Relaxed structures: Im-3m Ta(110) on Pnma SrGd2O4(100)

11 cells of Ta(110) on 2 of SrGd2O4(100), with [3-3-1] along [010]; the film is strained by +2.3% and −4.2% in the plane and +1.0% along its normal. The learned potential PET-MAD placed the film on the substrate, for up to three pairs of terminations. DFT then relaxed up to 6 Å on each side of the interface, with the rest of the substrate held and the rest of the film rigid, and the same atoms of each slab alone.

The interface (Gd32O64Sr16Ta55), relaxed in r2SCAN+rVV10:
167
Lattice="6.9009 0 0 0 11.9805 0 0 0 44.8" pbc="T T F"
Sr 0.867 7.939 6.816
Sr 4.317 7.939 6.816
O 2.589 9.642 7.051
O 6.04 9.642 7.051
O 2.587 6.229 7.73
O 6.037 6.229 7.73
Gd 0.861 10.694 8.261
Gd 4.311 10.694 8.261
O 0.863 0.871 8.44
O 4.314 0.871 8.44
Gd 0.864 4.712 8.461
Gd 4.314 4.712 8.461
O 2.589 3.558 9.05
O 6.04 3.558 9.05
O 0.864 8.555 9.243
O 4.314 8.555 9.243
Gd 2.588 1.353 9.703
Gd 6.039 1.353 9.703
O 2.588 11.008 9.806
O 6.039 11.008 9.806
Gd 2.589 7.381 9.868
Gd 6.04 7.381 9.868
O 0.861 5.789 10.325
O 4.311 5.789 10.325
O 0.863 2.147 11.219
O 4.314 2.147 11.219
Sr 2.587 4.106 11.606
Sr 6.038 4.106 11.606
Sr 0.864 10.271 11.557
Sr 4.314 10.271 11.557
O 2.587 8.071 11.949
O 6.038 8.071 11.949
O 2.588 11.764 12.757
O 6.038 11.764 12.757
Gd 0.863 7.316 13.236
Gd 4.313 7.316 13.236
Gd 0.863 1.348 13.321
Gd 4.313 1.348 13.321
O 0.863 5.039 13.34
O 4.313 5.039 13.34
O 2.588 2.597 13.961
O 6.038 2.597 13.961
O 0.863 9.384 14.176
O 4.313 9.384 14.176
O 2.588 6.941 14.797
O 6.038 6.941 14.797
Gd 2.588 10.633 14.816
Gd 6.038 10.633 14.816
Gd 2.588 4.664 14.901
Gd 6.038 4.664 14.901
O 0.863 0.216 15.38
O 4.313 0.216 15.38
O 0.863 3.839 16.222
O 4.313 3.839 16.222
Sr 2.588 1.79 16.582
Sr 6.038 1.79 16.582
Sr 0.863 7.78 16.582
Sr 4.313 7.78 16.582
O 2.588 9.829 16.942
O 6.038 9.829 16.942
O 2.588 6.207 17.784
O 6.038 6.207 17.784
Gd 0.863 4.642 18.348
Gd 4.313 4.642 18.348
Gd 0.863 10.654 18.263
Gd 4.313 10.654 18.263
O 0.863 0.951 18.367
O 4.313 0.951 18.367
O 2.588 3.394 18.988
O 6.038 3.394 18.988
O 0.863 8.587 19.203
O 4.313 8.587 19.203
Gd 2.588 7.338 19.843
Gd 6.038 7.338 19.843
O 2.588 11.03 19.824
O 6.038 11.03 19.824
Gd 2.588 1.326 19.928
Gd 6.038 1.326 19.928
O 0.863 5.774 20.407
O 4.313 5.774 20.407
O 0.86 2.178 21.232
O 4.312 2.176 21.224
Sr 2.589 4.249 21.636
Sr 6.038 4.246 21.62
Sr 0.861 10.129 21.585
Sr 4.308 10.116 21.58
O 2.593 8.162 21.949
O 6.038 8.162 21.95
O 2.568 11.757 22.858
O 6.037 11.753 22.871
Gd 0.854 1.343 23.299
Gd 4.296 1.315 23.275
Gd 0.872 7.362 23.411
Gd 4.322 7.365 23.423
O 0.897 4.995 23.484
O 4.308 5.001 23.504
O 2.598 2.615 24.025
O 6.011 2.599 24.012
O 0.855 9.53 24.077
O 4.303 9.533 24.076
O 2.592 6.915 24.748
O 6.053 6.913 24.735
Gd 2.578 10.591 24.871
Gd 6.032 10.574 24.855
Gd 2.613 4.799 25.016
Gd 6.066 4.775 24.98
O 4.263 0.219 25.332
O 0.856 0.257 25.357
Sr 5.966 1.681 26.253
Sr 2.571 1.759 26.271
O 0.768 3.65 26.499
O 4.412 4.045 26.523
Ta 0.527 3.784 28.448
Ta 4.711 4.495 28.416
Ta 6.655 6.773 28.896
Ta 4.233 7.985 28.903
Ta 1.737 9.004 28.927
Ta 1.115 0.127 29.023
Ta 2.331 5.871 28.992
Ta 6.123 10.063 28.977
Ta 3.654 11.232 28.971
Ta 5.621 1.49 29.243
Ta 2.9 2.363 29.24
Ta 0.774 1.955 31.235
Ta 2.613 4.143 31.25
Ta 0.132 5.204 31.203
Ta 4.525 6.248 31.174
Ta 6.409 8.413 31.243
Ta 3.915 9.522 31.249
Ta 3.301 0.777 31.322
Ta 5.124 3.082 31.261
Ta 2.012 7.373 31.264
Ta 1.414 10.59 31.285
Ta 5.817 11.698 31.309
Ta 1.074 0.27 33.61
Ta 5.466 1.359 33.61
Ta 2.956 2.449 33.61
Ta 0.447 3.538 33.61
Ta 4.838 4.627 33.61
Ta 2.329 5.716 33.61
Ta 6.72 6.805 33.61
Ta 4.211 7.894 33.61
Ta 1.702 8.983 33.61
Ta 6.093 10.072 33.61
Ta 3.583 11.162 33.61
Ta 3.273 0.814 35.988
Ta 0.763 1.903 35.988
Ta 5.155 2.992 35.988
Ta 2.646 4.081 35.988
Ta 0.136 5.17 35.988
Ta 4.527 6.26 35.988
Ta 2.018 7.349 35.988
Ta 6.41 8.438 35.988
Ta 3.9 9.527 35.988
Ta 1.391 10.616 35.988
Ta 5.782 11.705 35.988
Ta 1.083 0.269 38.216
Ta 5.474 1.358 38.216
Ta 2.965 2.447 38.216
Ta 0.456 3.536 38.216
Ta 4.847 4.626 38.216
Ta 2.337 5.715 38.216
Ta 6.729 6.804 38.216
Ta 4.22 7.893 38.216
Ta 1.71 8.982 38.216
Ta 6.102 10.071 38.216
Ta 3.592 11.16 38.216

The strained slab of Im-3m Ta(110) alone (Ta55), relaxed in r2SCAN+rVV10:
55
Lattice="6.9009 0 0 0 11.9805 0 0 0 22.4" pbc="T T F"
Ta 1.054 0.258 6.588
Ta 5.446 1.347 6.588
Ta 2.937 2.436 6.588
Ta 0.427 3.526 6.588
Ta 4.818 4.615 6.588
Ta 2.309 5.704 6.588
Ta 6.701 6.793 6.588
Ta 4.191 7.882 6.588
Ta 1.682 8.971 6.588
Ta 6.073 10.06 6.588
Ta 3.564 11.15 6.588
Ta 3.25 0.802 8.862
Ta 0.74 1.892 8.862
Ta 5.132 2.981 8.862
Ta 2.623 4.07 8.862
Ta 0.113 5.159 8.862
Ta 4.505 6.248 8.862
Ta 1.995 7.337 8.862
Ta 6.387 8.426 8.862
Ta 3.877 9.515 8.862
Ta 1.368 10.605 8.862
Ta 5.759 11.694 8.862
Ta 1.053 0.258 11.201
Ta 5.445 1.347 11.201
Ta 2.935 2.436 11.201
Ta 0.426 3.525 11.201
Ta 4.817 4.614 11.201
Ta 2.308 5.704 11.201
Ta 6.699 6.793 11.201
Ta 4.19 7.882 11.201
Ta 1.681 8.971 11.201
Ta 6.072 10.06 11.201
Ta 3.563 11.149 11.201
Ta 3.252 0.801 13.579
Ta 0.743 1.891 13.579
Ta 5.134 2.98 13.579
Ta 2.625 4.069 13.579
Ta 0.115 5.158 13.579
Ta 4.507 6.247 13.579
Ta 1.997 7.336 13.579
Ta 6.389 8.425 13.579
Ta 3.879 9.514 13.579
Ta 1.37 10.604 13.579
Ta 5.761 11.693 13.579
Ta 1.062 0.257 15.807
Ta 5.454 1.346 15.807
Ta 2.944 2.435 15.807
Ta 0.435 3.524 15.807
Ta 4.826 4.613 15.807
Ta 2.317 5.702 15.807
Ta 6.708 6.791 15.807
Ta 4.199 7.88 15.807
Ta 1.689 8.97 15.807
Ta 6.081 10.059 15.807
Ta 3.571 11.148 15.807
